Relaxed surfaces of Zn3Sn5Ge2P6 (I-43m)

Miller indices refer to the conventional cell with roughly a = 11.6 Å. A slab's termination, or an adsorbate's site, needn't be the most stable one. Unless it was free, the lattice is the bulk crystal's, which may come from another functional.

A (211) slab (12 Ge, 36 P, 30 Sn and 18 Zn atoms), relaxed in r2SCAN with the first 32 atoms held:
96
Lattice="10.0012 0 0 0 16.3318 0 0 0 27.5136" pbc="T T F"
P 9.262 4.2 11.926
P 9.076 8.166 11.855
P 9.262 12.132 11.926
Sn 1.841 0 11.99
Ge 9.251 0 11.99
Zn 1.667 4.083 11.99
Zn 1.667 12.249 11.99
Sn 1.609 8.166 12.154
P 2.595 6.011 13.099
P 2.595 10.321 13.099
Sn 4.916 2.145 13.228
P 2.403 2.155 13.234
Zn 5.001 6.124 13.168
Zn 5.001 10.207 13.168
P 2.403 14.176 13.234
Sn 4.916 14.187 13.228
P 5.737 8.166 14.216
Sn 8.25 8.166 14.228
Sn 8.276 3.941 14.265
Sn 8.276 12.391 14.265
Ge 5.806 0 14.426
P 5.742 4.2 14.415
P 5.742 12.132 14.415
Sn 8.418 0 14.466
Zn 1.667 2.041 15.526
Sn 1.751 6.021 15.466
Ge 9.14 6.056 15.486
Sn 1.751 10.31 15.466
Ge 9.14 10.276 15.486
Zn 1.667 14.29 15.526
P 9.262 2.045 15.659
P 9.262 14.287 15.659
Sn 8.306 0.234 6.895
Ge 5.577 9.162 6.964
P 5.747 1.151 7.149
P 5.888 11.533 7.212
P 5.849 3.392 7.269
Sn 7.936 8.173 7.758
Zn 7.995 4.035 7.893
Sn 1.617 5.896 7.878
Zn 8.035 12.195 7.87
P 9.067 14.267 8.297
P 9.326 2.145 8.365
P 9.032 6.04 8.526
P 9.132 10.264 8.614
Zn 1.326 14.301 8.905
Zn 1.559 2.084 9
Sn 1.545 10.145 8.991
Sn 5.037 0.124 9.381
Sn 4.92 4.161 9.536
Sn 5.029 12.023 9.517
P 2.459 16.305 9.501
Ge 2.546 7.834 9.61
Sn 5.198 8.211 9.626
P 2.376 4.128 9.686
P 2.447 12.342 9.656
Sn 8.415 2.137 10.726
Sn 8.387 14.2 10.736
Ge 5.771 14.255 10.687
Ge 5.8 2.118 10.843
Zn 8.319 6.107 10.835
P 5.919 6.115 10.891
Zn 8.298 10.218 10.928
P 5.917 10.191 11.022
P 2.318 0 16.463
P 2.597 3.973 16.639
P 2.593 12.353 16.626
Zn 4.951 4.171 16.66
Sn 5.177 8.172 16.657
Zn 4.965 12.238 16.664
Sn 4.776 0.016 16.814
Ge 2.547 8.168 16.795
P 5.986 6.009 17.799
P 5.995 10.344 17.762
Zn 9.037 1.996 18.014
Zn 9.019 14.326 17.995
Sn 8.559 6.127 18.086
Sn 8.572 10.24 18.089
P 5.123 14.198 18.13
P 5.108 2.053 18.301
Sn 1.675 16.284 18.904
Sn 1.678 4.324 19.03
Sn 1.766 12.177 19.065
P 9.196 16.314 19.211
P 9.217 3.966 19.29
Sn 1.582 8.214 19.288
P 9.25 12.394 19.295
Zn 4.469 6.153 19.425
Zn 4.476 10.225 19.393
Ge 3.053 2.117 19.603
Ge 8.955 8.184 19.771
Ge 3.343 14.291 19.757
Sn 5.088 0.748 20.548
P 2.552 6.174 20.537
P 2.573 10.236 20.526
Sn 6.049 14.272 20.569

A (211) slab (12 Ge, 36 P, 30 Sn and 18 Zn atoms), relaxed in r2SCAN with the first 40 atoms held:
96
Lattice="10.0012 0 0 0 16.3318 0 0 0 28.4238" pbc="T T F"
P 2.409 0 11.783
P 2.595 3.966 11.855
Zn 5.001 4.083 11.919
Ge 2.584 8.166 11.919
Sn 5.175 8.166 11.919
Zn 5.001 12.249 11.919
P 2.595 12.366 11.855
Sn 4.943 0 12.083
P 5.928 2.155 13.028
P 5.928 14.176 13.028
Zn 8.334 2.041 13.097
Zn 8.334 14.29 13.097
P 5.737 6.011 13.163
Sn 8.25 6.021 13.157
P 5.737 10.321 13.163
Sn 8.25 10.31 13.157
P 9.071 0 14.144
Sn 1.583 0 14.157
Sn 1.609 4.225 14.194
Sn 1.609 12.107 14.194
P 9.076 3.966 14.343
P 9.076 12.366 14.343
Sn 1.751 8.166 14.395
Ge 9.14 8.166 14.355
Ge 2.472 2.11 15.415
Sn 5.085 2.145 15.395
Ge 2.472 14.222 15.415
Sn 5.085 14.187 15.395
Zn 5.001 6.124 15.454
Zn 5.001 10.207 15.454
P 2.595 6.121 15.588
P 2.595 10.211 15.588
P 5.742 8.166 16.498
Ge 5.918 0 16.633
Sn 8.508 0 16.633
Zn 8.334 4.083 16.633
P 5.928 4.2 16.569
P 5.928 12.132 16.569
Zn 8.334 12.249 16.633
Sn 8.276 8.166 16.797
Ge 8.826 1.045 6.91
P 9.194 3.397 7.159
Sn 0.996 8.134 7.186
Sn 1.209 0.059 7.63
Zn 1.347 4.015 7.828
Sn 4.997 14.06 7.858
Zn 1.75 12.263 8.058
P 2.376 6.083 8.274
P 2.442 10.113 8.34
P 2.446 2.092 8.55
P 2.41 14.364 8.554
Sn 4.875 1.969 8.892
Zn 4.669 6.173 8.851
Zn 4.79 10.223 8.932
Sn 8.351 12.492 9.116
Sn 8.506 8.222 9.211
P 5.845 8.148 9.394
Sn 8.339 3.882 9.478
Ge 5.917 16.015 9.548
Sn 8.573 0.036 9.605
P 5.749 4.175 9.576
P 5.725 12.244 9.596
Ge 8.974 10.391 10.64
Sn 1.662 6.023 10.724
Ge 9.053 6.105 10.669
Sn 1.597 10.302 10.764
Zn 1.583 14.276 10.847
Zn 1.621 2.053 10.868
P 9.209 14.261 10.86
P 9.245 2.046 10.955
P 9.265 6.067 17.638
P 9.161 2.158 17.729
Zn 1.648 6.432 17.784
P 9.249 14.127 17.772
Sn 1.656 2.085 17.915
Sn 1.798 14.157 17.942
Zn 2.453 10.3 17.956
P 8.536 10.246 18.198
Sn 5.028 8.026 18.94
P 2.516 8.24 19.006
Sn 5.303 12.453 19.04
Sn 5.87 4.013 19.12
P 1.613 4.34 19.158
Sn 5.093 0.037 19.276
P 2.756 12.205 19.265
Ge 2.126 16.319 19.457
Ge 6.598 10.149 19.677
Zn 8.549 14.946 19.872
Zn 8.796 1.689 20.036
Sn 8.553 6.233 20.054
P 9.94 4.017 20.33
P 6.383 1.945 20.391
P 6.267 14.414 20.358
Sn 9.061 9.275 20.573
Ge 5.857 6.098 20.714
P 0.185 16.304 20.9

A (321) slab (16 Ge, 48 P, 40 Sn and 24 Zn atoms), relaxed in r2SCAN with the first 48 atoms held:
128
Lattice="10.0012 0 0 -3.3337 24.9473 0 0 0 27.5754" pbc="T T F"
P 9.076 6.262 11.684
Sn -1.583 12.384 11.738
Ge 5.806 12.414 11.765
Sn 4.943 18.865 11.763
P 2.403 0.099 11.902
Sn 4.916 0.09 11.894
P 2.409 18.583 11.86
Sn 1.609 6.206 11.977
P 2.595 3.911 12.498
P -0.739 10.143 12.503
Sn -1.583 16.595 12.549
Zn 5.001 4.009 12.588
Zn 1.667 10.246 12.588
Ge 5.806 16.558 12.562
Ge 2.472 22.705 12.665
Sn 5.085 22.697 12.705
Sn 8.276 1.658 13.252
P 2.595 8.144 13.313
P 5.742 1.884 13.448
Zn 5.001 8.019 13.359
Ge -0.75 14.256 13.359
Sn 1.841 14.256 13.359
Zn -1.667 20.492 13.359
P 5.928 20.464 13.49
P 5.737 5.816 14.002
Sn 8.25 5.814 14.014
Zn 1.667 18.265 14.131
P -0.739 18.392 14.09
Zn -1.667 24.502 14.131
P 2.403 11.904 14.174
Sn 4.916 11.916 14.17
P 5.928 24.48 14.263
Sn 1.751 3.474 14.825
Sn 8.276 9.956 14.849
P -0.925 22.3 14.77
Ge 9.14 3.504 14.851
P 5.742 9.673 14.947
P 2.403 16.137 14.989
Sn 4.916 16.127 14.981
Sn 1.609 22.243 15.064
P 2.595 1.234 15.589
Ge -0.861 7.648 15.648
Sn 1.751 7.686 15.635
P 2.595 19.948 15.585
Zn 5.001 1.336 15.674
Zn 5.001 20.047 15.674
Sn -1.583 13.788 15.791
Ge 5.806 13.795 15.752
P 9.341 1.715 7.34
P 8.993 3.835 7.821
P -1.019 23.664 7.803
Zn 1.516 0.94 7.914
Sn 5.151 3.127 8.198
Ge 2.075 20.926 8.221
Sn 1.43 23.553 8.328
P 5.35 17.305 8.44
Sn 1.242 4.537 8.486
Sn 7.206 15.613 8.826
P 2.701 2.626 8.937
Sn 4.632 21.233 8.913
P -0.975 9.951 8.978
Sn 1.304 9.138 9.346
P -0.737 12.122 9.321
P 6.008 19.104 9.348
Sn 8.376 0.636 9.426
Ge 5.748 0.771 9.405
Ge 2.422 6.726 9.431
Sn 5.249 10.648 9.756
Sn 5.048 6.614 10.017
Zn 1.435 12.638 10.053
P -0.885 17.03 10.124
Zn -1.734 19.166 10.051
Sn -1.549 23.219 10.24
Ge 5.84 23.176 10.2
Zn 8.398 4.355 10.32
P 5.987 4.377 10.377
P 2.732 10.776 10.48
Zn 1.427 16.788 10.677
P 2.406 14.661 10.846
Sn 4.998 14.751 10.868
Sn 1.679 20.857 10.96
Zn 1.684 2.216 11.106
P 9.286 2.294 11.083
Zn 8.378 8.517 11.065
P -0.851 20.957 11.134
P 5.982 8.551 11.185
Sn 5.127 5.275 16.404
P 5.919 17.962 16.406
Zn 4.932 24.007 16.402
P 2.529 24.172 16.426
Ge 2.519 5.334 16.512
P -0.728 11.561 16.547
Zn 1.692 11.703 16.499
Sn -1.478 17.745 16.511
P 2.626 9.543 17.138
Sn -1.468 21.838 17.132
P 5.838 2.987 17.213
Zn 5.047 9.426 17.24
P 5.554 21.812 17.239
Sn 8.382 3.172 17.346
Zn 1.637 15.552 17.263
P -0.771 15.513 17.41
P 9.204 0.793 17.809
P 5.895 7.243 17.848
Sn 4.623 12.796 17.894
Sn 1.775 0.883 18.049
Zn 4.395 17.481 17.989
P 2.279 13.361 18.093
Sn 1.905 19.547 18.055
Sn 8.426 6.978 18.152
Zn 8.012 10.72 18.335
Ge -0.9 19.574 18.395
Sn 1.892 23.465 18.838
Sn 1.538 4.773 18.916
P 5.78 10.903 18.946
P 2.404 17.197 18.872
Sn 1.381 8.598 19.111
Ge 3.825 21.403 19.052
Zn 4.772 2.174 19.162
Ge -0.928 23.452 19.163
Zn 4.347 6.944 19.423
Zn 7.707 0.595 19.466
Ge 8.922 4.709 19.467
P -0.981 9.009 19.639
Sn 6.776 21.347 19.627
P 2.55 2.606 19.744
P 5.729 0.45 20.43
P 2.392 6.768 20.474

A (110) slab (8 Ge, 24 P, 20 Sn and 12 Zn atoms), relaxed in r2SCAN with the first 32 atoms held:
64
Lattice="10.0012 0 0 -3.3337 9.4292 0 0 0 28.8263" pbc="T T F"
Ge 2.584 0 11.365
Sn 5.175 0 11.365
Ge -0.861 2.436 11.365
Sn 1.751 2.476 11.365
P 5.742 4.579 11.365
Sn -1.725 4.879 11.365
P 2.403 6.94 11.365
Sn 4.916 6.953 11.365
Zn 5.001 3.536 13.406
P 2.595 3.669 13.41
Zn 1.667 5.893 13.406
P 5.737 1.244 13.52
Sn 8.25 1.238 13.51
P -0.739 5.824 13.52
Sn -1.583 8.191 13.51
Ge 5.806 8.211 13.475
Sn 1.609 2.275 15.306
P 5.928 4.651 15.331
P 2.409 7.139 15.331
Zn 5.001 0 15.448
Zn -1.667 4.715 15.448
P 9.076 2.425 15.565
Sn 4.943 6.99 15.59
P -0.739 9.365 15.565
P 5.928 1.109 17.376
Ge 2.472 3.496 17.421
Sn 5.085 3.476 17.386
P -0.93 5.959 17.376
Sn 1.583 5.953 17.386
Zn 8.334 1.179 17.489
Zn -1.667 8.251 17.489
P 5.928 8.384 17.486
P 9.118 2.427 7.113
P 5.774 4.389 7.13
P 2.213 6.907 7.13
P -0.751 9.406 7.113
Sn 4.6 6.505 7.531
Sn 1.504 2.127 7.797
Zn 8.018 4.472 7.767
Zn 1.543 9.05 7.767
P 5.767 1.248 9.217
Sn 8.291 1.211 9.19
P -0.745 5.853 9.217
Sn -1.621 8.221 9.19
Ge 5.772 8.163 9.167
Zn 5.053 3.554 9.262
P 2.641 3.735 9.346
Zn 1.666 5.949 9.262
Sn 4.945 0.143 19.528
P 9.115 2.267 19.489
Sn -1.513 4.71 19.528
P -0.901 9.35 19.489
Sn 1.631 2.306 19.63
Ge 5.883 4.754 19.56
Ge 2.521 7.132 19.56
Sn 5.137 7.265 19.635
Zn 8.164 0.871 21.104
Zn -1.9 7.987 21.104
Sn 4.762 3.206 21.335
Sn 1.435 5.558 21.335
P 5.873 1.027 21.724
P -0.989 5.879 21.724
P 5.885 8.323 21.742
Ge 2.233 3.158 22.193

A (210) slab (16 Ge, 48 P, 40 Sn and 24 Zn atoms), relaxed in r2SCAN:
128
Lattice="11.5483 0 0 0 25.8229 0 0 0 24.6092" pbc="T T F"
Sn 8.365 11.79 7.109
Ge 4.217 3.077 7.314
P 9.904 3.143 7.621
Sn 5.158 5.627 7.638
P 7.207 9.51 7.654
P 6.909 22.603 7.718
Ge 2.496 23.745 7.745
P 1.842 10.06 7.908
Sn 5.605 12.968 7.907
P 11.025 16.937 7.997
Zn 11.464 4.646 8.11
Sn 7.918 24.865 8.051
Sn 5.646 1.03 8.478
Sn 2.509 20.975 8.529
Ge 3.509 11.497 8.637
P 5.414 15.35 8.677
Zn 11.152 1.6 8.817
Zn 2.626 8.104 8.834
Sn 8.29 20.899 8.806
Zn 8.342 7.914 8.88
Zn 11.316 14.702 8.873
P 7.122 18.766 8.924
P 1.594 5.88 8.984
P 10.281 12.505 8.955
Ge 1.327 18.203 8.961
P 7.175 5.851 9.136
P 10.157 25.299 9.13
P 4.13 24.809 9.197
Sn 5.673 10.082 9.553
Zn 0.2 10.496 9.628
Sn 9.012 17.185 9.626
Sn 0.352 23.421 9.62
Sn 8.5 3.747 9.655
Sn 3.044 3.785 9.69
Zn 5.609 23.063 9.802
Sn 3.268 16.434 9.856
P 10.245 8.515 10.133
P 1.518 1.747 10.197
Ge 7.262 15.197 10.156
P 4.343 21.104 10.315
Ge 10.355 21.368 10.341
P 7.129 1.732 10.488
P 4.322 8.127 10.454
P 1.442 14.804 10.524
Sn 8.703 13.007 10.842
Sn 0.041 6.505 10.939
Sn 2.844 12.749 10.911
Zn 5.828 19.315 10.931
Zn 2.893 25.715 11.02
Zn 5.758 6.308 11.068
Zn 8.672 25.797 11.05
Sn 0.148 19.214 11.154
Ge 7.197 10.947 11.528
P 7.213 23.88 11.457
Ge 10.089 4.467 11.671
P 4.408 4.426 11.754
P 1.306 10.949 11.754
P 4.413 17.599 11.792
P 1.467 23.988 11.83
P 10.124 17.407 11.895
Sn 0.151 2.42 12.218
Sn 8.774 8.963 12.207
Zn 5.781 2.543 12.27
Zn 0.006 15.533 12.339
Sn 2.897 21.904 12.258
Sn 3 9.113 12.402
Sn 5.925 15.656 12.392
Sn 8.671 21.995 12.351
P 4.35 0.669 12.715
P 10.187 0.477 12.817
P 7.241 19.911 12.779
P 7.08 7.127 12.855
Ge 4.315 13.609 12.938
P 10.182 13.65 12.855
Ge 1.423 7.129 13.081
P 1.439 20.019 13.152
Zn 11.532 11.768 13.541
Sn 5.922 24.685 13.455
Zn 2.898 18.102 13.559
Zn 8.667 18.184 13.589
Sn 8.618 5.327 13.699
Sn 5.815 11.571 13.67
Zn 0.053 24.584 13.678
Sn 2.929 5.069 13.767
P 7.217 3.272 14.086
P 1.354 16.344 14.121
P 10.096 9.949 14.155
Ge 4.581 22.531 14.268
P 10.118 22.795 14.294
P 7.292 16.329 14.412
Ge 1.488 2.879 14.453
P 4.47 9.561 14.477
Sn 9.042 1.642 14.753
Zn 11.383 20.836 14.807
Sn 8.818 14.291 14.919
Sn 3.237 0.891 14.983
Zn 5.974 7.58 14.981
Sn 2.725 14.329 14.954
Sn 6.126 20.478 14.989
Sn 11.447 7.994 15.056
P 9.904 19.09 15.412
P 1.401 12.225 15.473
P 4.383 18.599 15.479
P 7.368 12.196 15.625
Ge 7.101 25.696 15.648
Zn 5.541 3.374 15.737
P 4.507 5.571 15.654
Zn 2.568 10.162 15.729
P 1.347 25.133 15.685
Zn 8.4 9.972 15.775
Zn 5.378 16.476 15.793
Sn 2.516 23 15.804
P 11.188 2.726 15.932
Ge 9.284 6.579 15.972
Sn 11.42 17.046 16.131
Sn 8.284 22.924 16.08
Zn 5.69 13.431 16.5
P 5.251 1.139 16.612
Sn 2.144 19.034 16.558
Sn 11.379 5.108 16.702
P 7.616 8.016 16.702
Ge 8.27 20.154 16.864
P 1.134 21.296 16.891
P 1.433 8.566 16.955
Sn 10.932 12.449 16.971
P 4.13 14.933 16.988
Ge 9.991 14.999 17.295
Sn 2.591 6.286 17.5

A (310) slab (12 Ge, 36 P, 30 Sn and 18 Zn atoms), relaxed in r2SCAN with the first 40 atoms held:
96
Lattice="11.5483 0 0 -5.7742 18.2595 0 0 0 25.2413" pbc="T T F"
Sn 2.988 0.127 10.731
Ge 4.282 13.664 10.734
P -1.28 4.566 10.798
Zn -2.887 9.13 10.795
Zn 2.887 9.13 10.795
P -1.28 13.693 10.792
Ge 4.282 4.595 10.856
Sn 2.988 18.132 10.858
P 1.446 7.353 11.552
Zn 0 2.739 11.708
Sn 5.774 11.73 11.662
Zn 0 11.869 11.708
P 1.28 16.436 11.706
Ge -4.282 16.495 11.677
Sn 5.774 2.693 11.846
P 7.22 7.458 11.761
Sn 8.561 5.414 12.494
P -1.446 10.096 12.466
P 4.328 9.887 12.571
Sn -2.741 14.608 12.621
Sn 2.741 14.608 12.621
P 10.103 1.069 12.67
Sn 2.787 5.541 12.748
P 4.328 0.859 12.775
Sn 0 8.263 13.395
P 1.446 3.498 13.48
Zn 5.774 8.217 13.534
P 1.28 12.779 13.535
Zn 0 17.347 13.534
Ge 7.266 12.721 13.564
Sn 5.774 17.485 13.58
P 7.22 3.602 13.689
Zn 2.887 1.826 14.447
Zn 8.661 1.826 14.447
Ge -1.492 6.36 14.385
P 4.494 6.389 14.444
Sn 2.988 11.083 14.383
P -1.28 15.522 14.449
Sn -2.787 10.829 14.51
Ge 4.282 15.551 14.508
Ge -0.542 12.607 6.93
P -0.554 3.58 7.27
Sn 5.092 1.024 7.716
Ge 8.079 6.593 7.829
Sn 1.822 7.46 7.792
P 1.206 14.111 8.148
P -3.388 15.586 8.074
Zn 2.681 15.853 8.057
P 1.035 4.876 8.246
Zn -0.301 1.467 8.349
Sn -0.241 9.967 8.254
Zn 5.099 10.315 8.672
P 4.313 17.398 8.749
Sn 8.842 4.049 8.777
Sn 2.97 12.273 8.827
Sn -2.67 13.039 8.812
Sn 3.071 3.295 8.86
P 4.122 8.181 8.939
P -1.712 16.892 8.936
P -1.683 7.935 9.118
Sn 5.977 15.578 9.64
Ge 7.155 1.79 9.667
Sn 5.976 6.475 9.735
P 7.21 10.957 9.654
Zn 0.036 15.402 9.923
P 1.336 1.803 9.964
Zn -0.058 6.376 10.017
P 1.342 10.758 10.108
P 7.06 0.293 15.198
Zn 5.764 4.626 15.227
P 7.221 9.077 15.251
P 1.5 0.125 15.444
Zn -0.009 13.717 15.392
Sn 0.208 4.549 15.467
Ge 1.481 9.061 15.523
Sn 5.739 13.536 15.562
Sn 2.242 16.412 16.041
P 4.082 3.093 16.102
P 9.822 2.923 16.253
P -1.201 11.737 16.291
Sn -2.81 16.386 16.331
Zn -0.166 1.328 16.443
Sn 8.912 7.619 16.416
Sn 3.09 6.921 16.453
P 4.27 11.674 16.497
Zn 5.481 9.611 16.682
Sn 5.248 0.939 16.901
P 6.806 6.14 17.044
Zn -2.801 13.065 17.112
Ge 2.274 4.396 17.393
P -4.372 14.633 17.402
P 0.679 15.172 17.41
Sn 7.427 3.646 17.55
Sn -0.339 9.566 17.574
P 5.224 7.518 17.871
Ge -0.894 16.794 18.279

A (411) slab (16 Ge, 48 P, 40 Sn and 24 Zn atoms), relaxed in r2SCAN with the first 48 atoms held:
128
Lattice="16.3318 0 0 -8.1659 17.3225 0 0 0 25.1679" pbc="T T F"
P 3.966 1.335 10.601
P 12.366 1.335 10.601
Zn -2.041 5.774 10.637
Zn 2.041 5.774 10.637
Ge 8.166 1.363 10.66
Sn 6.021 5.871 10.672
Sn 10.31 5.871 10.672
Ge -2.11 12.046 11.272
Ge 2.11 12.046 11.272
Zn -4.083 16.36 11.318
Zn 4.083 16.36 11.318
Sn 0 16.193 11.365
P 6.121 11.975 11.472
P 10.211 11.975 11.472
Sn 8.166 16.461 11.46
P 0 5.35 11.845
P 3.966 5.4 12.038
P 12.366 5.4 12.038
Sn -2.145 9.526 11.964
Sn 2.145 9.526 11.964
Zn 6.124 9.624 11.998
Zn 10.207 9.624 11.998
Ge 8.166 5.341 12.067
Sn 0 2.936 12.541
Sn 4.225 2.921 12.584
Sn 12.107 2.921 12.584
P -6.011 15.769 12.638
P 6.011 15.769 12.638
P -2.155 15.99 12.716
P 2.155 15.99 12.716
Sn 8.166 2.839 12.816
P 8.166 9.194 13.204
P -4.2 9.034 13.323
P 4.2 9.034 13.323
Ge 0 9.062 13.382
Zn -6.124 13.473 13.359
Zn 6.124 13.473 13.359
Sn -2.145 13.57 13.393
Sn 2.145 13.57 13.393
Ge 2.11 2.422 13.994
Ge 14.222 2.422 13.994
Zn 4.083 6.737 14.04
Zn 12.249 6.737 14.04
Sn 0 6.569 14.087
P 6.121 2.351 14.194
P 10.211 2.351 14.194
Sn 8.166 6.837 14.182
P 8.166 13.049 14.567
P 11.02 0.424 7.215
P 3.162 0.696 7.24
P 13.215 0.66 7.228
P 5.348 0.454 7.265
Ge 9.186 11.227 7.476
P 1.037 10.931 7.734
Sn 11.975 5.758 7.831
P -4.785 10.986 7.771
P 3.246 10.95 7.831
Sn -0.008 5.414 8.173
Ge 6.816 4.561 8.344
Sn -5.887 15.999 8.294
Sn 5.922 15.958 8.295
Ge 9.674 4.385 8.443
Zn -2.121 15.863 8.411
Zn 2.13 15.855 8.379
Sn 0.132 8.498 8.643
P 2.11 4.349 8.662
P 14.066 4.339 8.652
Zn -4.166 9.024 8.903
Sn 8.232 9.111 8.859
Zn 4.009 9.065 9.002
P 0.011 15.01 9.064
Sn 10.337 1.894 9.214
Sn 6.009 2.039 9.212
Ge 8.188 14.92 9.243
Zn 2.092 2.042 9.301
Zn 14.188 1.963 9.252
P -3.978 14.865 9.401
P 3.983 14.864 9.382
Sn 0.07 12.465 9.711
Sn -4.296 12.382 9.817
Sn 4.195 12.384 9.836
P -2.161 8.137 9.852
P 2.202 7.986 10.003
P 6.037 8.37 9.952
Sn 8.21 12.258 9.972
P 10.283 8.277 10.068
P -0.022 1.487 10.393
Zn 6.157 0.011 14.664
P -4.22 12.909 14.71
P 4.228 12.917 14.689
Sn -6.055 17.233 14.718
Sn 5.972 17.243 14.725
Zn 2.142 17.319 14.711
Ge 0.008 13.267 14.96
P 2.122 6.012 15.4
P -2.126 6.104 15.408
Sn 8.297 10.529 15.368
P 6.02 6.329 15.525
Sn -4.105 10.429 15.465
Sn 4.163 10.441 15.486
Sn 0.002 10.665 15.505
P 10.323 7.046 15.574
Zn 4.078 14.81 15.882
Zn 6.022 3.966 16.004
P 0.056 17.022 15.963
P -3.902 16.855 16.059
Zn -4.554 14.659 16.159
P 3.953 16.981 16.226
Zn 10.468 3.086 16.292
Sn 2.007 3.544 16.388
Sn 14.148 3.688 16.389
Sn 9.015 14.704 16.389
Ge 8.066 17.234 16.373
Zn -2.041 8.04 16.522
Zn 2.041 7.979 16.466
Ge 10.22 9.183 16.828
Sn -1.001 14.915 16.891
P 8.254 3.613 16.955
P -2.032 10.217 16.986
P 2.06 10.154 16.955
Ge 6.254 10.365 17.166
Sn 7.124 7.783 17.309
P 4.25 3.479 17.531
Sn 7.308 1.404 17.632
Sn 9.878 5.577 17.688
Ge -0.09 2.287 17.771
P 11.955 3.784 17.832
Sn 4.351 1.035 18.324

A (411) slab (16 Ge, 48 P, 40 Sn and 24 Zn atoms), relaxed in r2SCAN with the first 50 atoms held:
128
Lattice="16.3318 0 0 -8.1659 17.3225 0 0 0 25.0899" pbc="T T F"
Ge 8.166 10.987 10.528
Zn -2.041 15.398 10.506
Zn 2.041 15.398 10.506
Sn -6.021 15.495 10.54
Sn 6.021 15.495 10.54
Ge 6.056 4.347 11.14
Ge 10.276 4.347 11.14
Sn 8.166 8.494 11.233
Zn -4.083 8.661 11.186
Zn 4.083 8.661 11.186
P 2.045 4.276 11.34
P 14.287 4.276 11.34
Sn 0 8.762 11.328
P 0 14.974 11.714
Sn 6.021 1.828 11.832
Sn 10.31 1.828 11.832
Zn 2.041 1.925 11.867
Zn 14.29 1.925 11.867
P -3.966 15.023 11.907
P 3.966 15.023 11.907
Ge 8.166 14.965 11.935
Sn 0 12.559 12.41
P -2.155 8.07 12.506
P 2.155 8.07 12.506
Sn -4.225 12.544 12.452
Sn 4.225 12.544 12.452
P 6.011 8.291 12.584
P 10.321 8.291 12.584
Sn 8.166 12.462 12.684
P 0 1.495 13.073
P 3.966 1.335 13.192
P 12.366 1.335 13.192
Zn -2.041 5.774 13.228
Zn 2.041 5.774 13.228
Ge 8.166 1.363 13.25
Sn 6.021 5.871 13.262
Sn 10.31 5.871 13.262
Ge -2.11 12.046 13.862
Ge 2.11 12.046 13.862
Zn -4.083 16.36 13.908
Zn 4.083 16.36 13.908
Sn 0 16.193 13.955
P 6.121 11.975 14.062
P 10.211 11.975 14.062
Sn 8.166 16.461 14.05
P 0 5.35 14.436
Sn -2.145 9.526 14.554
Sn 2.145 9.526 14.554
Zn 6.124 9.624 14.589
Zn 10.207 9.624 14.589
P -1.076 10.298 7.143
P 1.139 10.3 7.16
Ge -1.057 3.556 7.336
P 7.07 3.322 7.584
P 4.853 3.302 7.712
P 12.928 3.335 7.668
Sn -0.286 15.067 8.042
Sn -1.918 8.203 8.123
Sn 1.96 8.202 8.145
Sn 7.974 0.856 8.329
Zn 10.21 8.235 8.463
Zn 6.108 8.374 8.457
P -2.49 13.818 8.561
P 2.572 13.862 8.616
Sn -0.117 1.386 8.661
Sn 10.23 10.929 8.768
Zn 4.155 1.392 8.874
Zn 12.239 1.417 8.85
P 8.137 7.27 8.941
Sn 5.981 11.047 8.904
Ge 4.819 13.566 8.873
Ge -4.841 13.337 8.964
P 4.112 7.361 9.092
P 12.258 7.376 9.099
Zn -1.914 11.58 9.182
Zn 2.033 11.611 9.219
Ge 0.016 6.97 9.283
Sn 8.089 4.72 9.577
P 10.243 0.455 9.677
P 2.1 0.638 9.725
Sn 3.975 4.786 9.679
Sn 12.471 4.785 9.681
P 5.984 0.306 9.822
P 14.165 0.557 9.863
Sn -0.036 4.404 9.883
P -4.021 11.091 10.351
P 0.034 11.138 10.406
P 3.974 10.917 10.486
P 3.947 5.279 14.642
P 12.384 5.257 14.603
Ge 8.169 5.485 14.763
P -2.124 15.688 15.246
P 2.121 15.691 15.248
Sn -0.026 2.778 15.26
Sn 4.018 2.774 15.304
Sn 12.299 2.765 15.305
Sn 8.172 2.924 15.408
P -6.014 16.602 15.433
P 6.004 16.607 15.428
P 12.083 8.981 15.842
P 8.163 9.456 15.803
P 4.231 8.933 15.852
Zn -5.971 13.065 16.025
Zn 6.033 13.02 16.068
Ge 0.046 9.428 16.219
Sn 2.122 13.257 16.243
Zn 6.091 0.326 16.337
Zn 10.231 0.323 16.346
Zn 4.74 6.698 16.318
Zn 11.759 6.71 16.32
Sn -2.143 13.262 16.261
Sn -0.933 6.844 16.38
Ge 2.024 1.486 16.633
Ge 14.284 1.475 16.645
P 6.096 2.498 16.823
P 10.231 2.494 16.836
Sn 8.324 7.127 16.878
P 8.199 13.442 17.077
Ge -0.02 11.884 17.538
P -4.335 13.27 17.575
P 4.323 13.258 17.561
Sn 5.949 9.574 17.709
Sn -6.088 15.321 17.83
Sn 6.026 15.309 17.811
Sn 8.603 11.028 17.949
P 10.427 6.927 18.209
P 6.133 7.03 18.15
Sn 11.38 9.37 18.369
